Relaxed crystal structures

MgPd2Sn (Fm-3m), relaxed in PBE:
{"group": "Fm-3m", "cell": {"a": 6.503}, "sites": [["Mg", "4a", 0, 0, 0], ["Pd", "8c", 0.25, 0.25, 0.25], ["Sn", "4b", 0.5, 0.5, 0.5]]}
